Relaxed structures: Fm-3m VH2(111) on Fm-3m Au(111)

1 cell of VH2(111) on 1 of Au(111), with [1-10] along [10-1]; the film is strained by −1.7% and −1.7% in the plane and +0.8% along its normal. The learned potential PET-MAD placed the film on the substrate, for up to three pairs of terminations. DFT then relaxed up to 6 Å on each side of the interface, with the rest of the substrate held and the rest of the film rigid, and the same atoms of each slab alone.

The interface (5 Au, 8 H and 4 V atoms), relaxed in r2SCAN+rVV10:
17
Lattice="2.9074 0 0 -1.4537 2.5178 0 0 0 33.6" pbc="T T F"
Au 0.001 1.676 6.86
Au 1.454 2.514 9.288
Au 1.454 0.839 11.659
Au 0.015 1.663 14.011
Au -1.432 2.49 16.366
H 0.006 1.657 18.187
V 1.459 0.819 18.743
H 1.456 2.498 19.368
H 1.441 0.828 20.539
V 1.438 2.508 21.162
H -0.016 1.668 21.795
H 1.428 2.512 22.986
V -0.026 1.675 23.605
H 1.429 0.834 24.236
H -0.023 1.666 25.42
V 1.433 0.827 25.979
H 1.433 2.504 26.776

The strained slab of Fm-3m VH2(111) alone (8 H and 4 V atoms), relaxed in r2SCAN+rVV10:
12
Lattice="2.9074 0 0 -1.4537 2.5178 0 0 0 22.4" pbc="T T F"
H -0.013 1.661 6.738
V 1.444 0.82 7.583
H 1.444 2.499 8.151
H 1.438 0.826 9.34
V 1.439 2.503 9.975
H -0.014 1.665 10.603
H 1.432 2.509 11.792
V -0.022 1.671 12.411
H 1.433 0.83 13.042
H -0.019 1.663 14.226
V 1.437 0.824 14.784
H 1.437 2.501 15.582
